Relaxed surfaces of SrAu11Ga (C2/m)

Miller indices refer to the conventional cell with roughly a = 5.5 Å, b = 13.3 Å, c = 7.3 Å, beta = 107.1°. A slab's termination, or an adsorbate's site, needn't be the most stable one. Unless it was free, the lattice is the bulk crystal's, which may come from another functional.

A (11-1) slab (22 Au, 2 Ga and 2 Sr atoms), relaxed in r2SCAN with the first 12 atoms held:
26
Lattice="7.1877 0 0 -1.3372 7.5395 0 0 0 23.6485" pbc="T T F"
Au -1.105 7.503 10.06
Au 0.075 4.727 11.011
Au 1.483 2.175 11.18
Sr 5.077 2.175 11.18
Ga 4.408 5.945 11.18
Au 1.554 7.163 11.349
Au 2.734 4.387 12.3
Au 0.097 0.403 12.996
Au 5.346 4.85 13.279
Au 0.428 3.263 13.48
Au 3.353 7.033 13.48
Au 2.697 1.676 13.68
Au 5.006 2.096 8.195
Au 0.343 2.918 8.699
Au 0.958 5.846 8.682
Au 2.527 1.084 8.788
Au 2.918 3.891 8.87
Au 5.463 4.833 8.879
Au 3.493 6.948 8.971
Au 0.764 5.945 14.474
Au 5.013 1.513 15.408
Au 5.318 6.62 15.535
Sr 3.006 4.135 15.699
Au 6.203 3.994 15.804
Ga 2.762 0.383 15.916
Au 0.574 1.665 15.868

A (11-1) slab with CO2H added as an adsorbate (22 Au, 1 C, 2 Ga, 1 H, 2 O and 2 Sr atoms), relaxed in r2SCAN with the first 13 atoms held:
30
Lattice="7.1877 0 0 -1.3372 7.5395 0 0 0 23.6485" pbc="T T F"
Au 5.006 2.096 6.945
Au 0.343 2.918 7.449
Au 0.958 5.846 7.432
Au 2.527 1.084 7.538
Au 2.918 3.891 7.62
Au 5.463 4.833 7.629
Au 3.493 6.948 7.721
Au -1.105 7.503 8.81
Au 0.075 4.727 9.761
Au 1.483 2.175 9.93
Sr 5.077 2.175 9.93
Ga 4.408 5.945 9.93
Au 1.554 7.163 10.099
Au 2.702 4.413 11.035
Au 0.081 0.33 11.583
Au 5.407 4.813 11.966
Au 2.963 1.838 12.251
Au 0.42 3.244 12.295
Au 3.248 6.88 12.271
Au 0.857 5.894 13.304
Au 5.386 1.605 13.691
Au 5.467 6.685 14.092
Ga 3.146 0.433 14.439
Au 0.919 1.606 14.514
Sr 3.155 4.097 14.593
Au 6.406 4.015 14.662
C 5.542 4.225 16.524
O 4.326 4.227 16.76
O 6.387 4.351 17.553
H 5.846 4.433 18.36

A (11-1) slab with CO2H added as an adsorbate (22 Au, 1 C, 2 Ga, 1 H, 2 O and 2 Sr atoms), relaxed in r2SCAN with the first 13 atoms held:
30
Lattice="7.1877 0 0 -1.3372 7.5395 0 0 0 23.6485" pbc="T T F"
Au 5.006 2.096 6.945
Au 0.343 2.918 7.449
Au 0.958 5.846 7.432
Au 2.527 1.084 7.538
Au 2.918 3.891 7.62
Au 5.463 4.833 7.629
Au 3.493 6.948 7.721
Au -1.105 7.503 8.81
Au 0.075 4.727 9.761
Au 1.483 2.175 9.93
Sr 5.077 2.175 9.93
Ga 4.408 5.945 9.93
Au 1.554 7.163 10.099
Au 2.729 4.396 11.077
Au 7.119 0.383 11.604
Au 5.365 4.864 11.974
Au 0.37 3.225 12.178
Au 2.858 1.808 12.331
Au 3.214 6.941 12.342
Au 0.712 5.946 13.034
Au 5.152 1.633 13.921
Au 5.414 6.683 14.185
Ga 2.839 0.356 14.501
Au 0.697 1.675 14.51
Au 6.285 4.052 14.525
Sr 2.993 4.21 14.562
C 2.21 7.043 16.224
O 2.528 5.857 16.345
O 3.636 0.307 17.287
H 2.649 7.32 18.028

A (11-1) slab (22 Au, 2 Ga and 2 Sr atoms), relaxed in r2SCAN with the first 13 atoms held:
26
Lattice="7.1877 0 0 -1.3372 7.5395 0 0 0 23.6485" pbc="T T F"
Au 5.006 2.096 6.945
Au 0.343 2.918 7.449
Au 0.958 5.846 7.432
Au 2.527 1.084 7.538
Au 2.918 3.891 7.62
Au 5.463 4.833 7.629
Au 3.493 6.948 7.721
Au -1.105 7.503 8.81
Au 0.075 4.727 9.761
Au 1.483 2.175 9.93
Sr 5.077 2.175 9.93
Ga 4.408 5.945 9.93
Au 1.554 7.163 10.099
Au 2.748 4.391 11.057
Au -0.05 0.371 11.656
Au 5.444 4.9 11.962
Au 0.447 3.225 12.228
Au 2.902 1.745 12.26
Au 3.164 6.896 12.327
Au 0.739 5.862 13.377
Au 5.136 1.478 14.076
Au 5.312 6.584 14.243
Sr 3.048 4.046 14.448
Ga 2.867 0.42 14.522
Au 6.215 3.947 14.537
Au 0.677 1.623 14.552

A (11-1) slab with CO2H added as an adsorbate (22 Au, 1 C, 2 Ga, 1 H, 2 O and 2 Sr atoms), relaxed in r2SCAN with the first 13 atoms held:
30
Lattice="7.1877 0 0 -1.3372 7.5395 0 0 0 23.6485" pbc="T T F"
Au 5.006 2.096 6.945
Au 0.343 2.918 7.449
Au 0.958 5.846 7.432
Au 2.527 1.084 7.538
Au 2.918 3.891 7.62
Au 5.463 4.833 7.629
Au 3.493 6.948 7.721
Au -1.105 7.503 8.81
Au 0.075 4.727 9.761
Au 1.483 2.175 9.93
Sr 5.077 2.175 9.93
Ga 4.408 5.945 9.93
Au 1.554 7.163 10.099
Au 2.65 4.464 10.969
Au 0.422 0.014 11.669
Au 5.234 4.796 12.031
Au 3.478 7.215 12.031
Au 0.401 3.342 12.149
Au 2.671 1.483 12.489
Au 5.125 2.28 13.376
Au 0.481 1.694 14.325
Au 5.002 6.656 14.342
Au 0.582 6.816 14.428
Sr 2.75 4.266 14.46
Au -0.603 4.372 14.53
Ga 4.141 0.316 14.753
O 3.306 3.016 16.385
O 4.167 0.956 16.599
C 3.777 2.078 17.046
H 3.882 2.197 18.134

A (11-1) slab with CO2H added as an adsorbate (22 Au, 1 C, 2 Ga, 1 H, 2 O and 2 Sr atoms), relaxed in r2SCAN with the first 13 atoms held:
30
Lattice="7.1877 0 0 -1.3372 7.5395 0 0 0 23.6485" pbc="T T F"
Au 5.006 2.096 6.945
Au 0.343 2.918 7.449
Au 0.958 5.846 7.432
Au 2.527 1.084 7.538
Au 2.918 3.891 7.62
Au 5.463 4.833 7.629
Au 3.493 6.948 7.721
Au -1.105 7.503 8.81
Au 0.075 4.727 9.761
Au 1.483 2.175 9.93
Sr 5.077 2.175 9.93
Ga 4.408 5.945 9.93
Au 1.554 7.163 10.099
Au 2.647 4.469 10.973
Au 0.392 0.01 11.665
Au 5.238 4.807 12.031
Au 3.454 7.173 12.071
Au 0.41 3.345 12.152
Au 2.643 1.453 12.497
Au 5.125 2.271 13.272
Au 0.433 1.653 14.304
Au 4.933 6.624 14.437
Au 0.525 6.762 14.351
Sr 2.736 4.225 14.47
Au -0.656 4.336 14.533
Ga 4.069 0.327 14.696
C 3.809 1.569 16.322
O 3.331 2.708 16.306
O 4.191 1.052 17.491
H 4.018 1.718 18.182

A (11-1) slab with CO2H added as an adsorbate (22 Au, 1 C, 2 Ga, 1 H, 2 O and 2 Sr atoms), relaxed in r2SCAN with the first 13 atoms held:
30
Lattice="7.1877 0 0 -1.3372 7.5395 0 0 0 23.6485" pbc="T T F"
Au 5.006 2.096 6.945
Au 0.343 2.918 7.449
Au 0.958 5.846 7.432
Au 2.527 1.084 7.538
Au 2.918 3.891 7.62
Au 5.463 4.833 7.629
Au 3.493 6.948 7.721
Au -1.105 7.503 8.81
Au 0.075 4.727 9.761
Au 1.483 2.175 9.93
Sr 5.077 2.175 9.93
Ga 4.408 5.945 9.93
Au 1.554 7.163 10.099
Au 2.639 4.458 11.037
Au 0.39 0.188 11.683
Au 5.32 4.825 11.971
Au 3.44 7.16 12.034
Au 0.409 3.236 12.234
Au 2.734 1.657 12.474
Au 5.237 2.374 13.455
Au 5.078 6.997 14.258
Ga 4.071 0.42 14.488
Sr 2.827 4.461 14.545
Au -0.683 4.663 14.493
Au 0.526 2.149 14.81
Au 0.538 7.029 14.868
C 1.616 2.368 16.543
O 2.528 3.189 16.63
H 0.627 1.039 17.421
O 1.327 1.667 17.641

A (11-1) slab (22 Au, 2 Ga and 2 Sr atoms), relaxed in r2SCAN with the first 13 atoms held:
26
Lattice="7.1877 0 0 -1.3372 7.5395 0 0 0 23.6485" pbc="T T F"
Au 5.006 2.096 6.945
Au 0.343 2.918 7.449
Au 0.958 5.846 7.432
Au 2.527 1.084 7.538
Au 2.918 3.891 7.62
Au 5.463 4.833 7.629
Au 3.493 6.948 7.721
Au -1.105 7.503 8.81
Au 0.075 4.727 9.761
Au 1.483 2.175 9.93
Sr 5.077 2.175 9.93
Ga 4.408 5.945 9.93
Au 1.554 7.163 10.099
Au 2.667 4.433 10.965
Au 0.351 0.145 11.671
Au 5.283 4.838 12.043
Au 3.412 7.099 12.08
Au 0.387 3.333 12.163
Au 2.723 1.554 12.448
Au 5.145 2.402 13.512
Sr 2.737 4.405 14.308
Au 5.089 6.768 14.304
Au 0.592 1.779 14.401
Ga 4.109 0.349 14.529
Au -0.522 4.468 14.575
Au 0.565 6.917 14.965
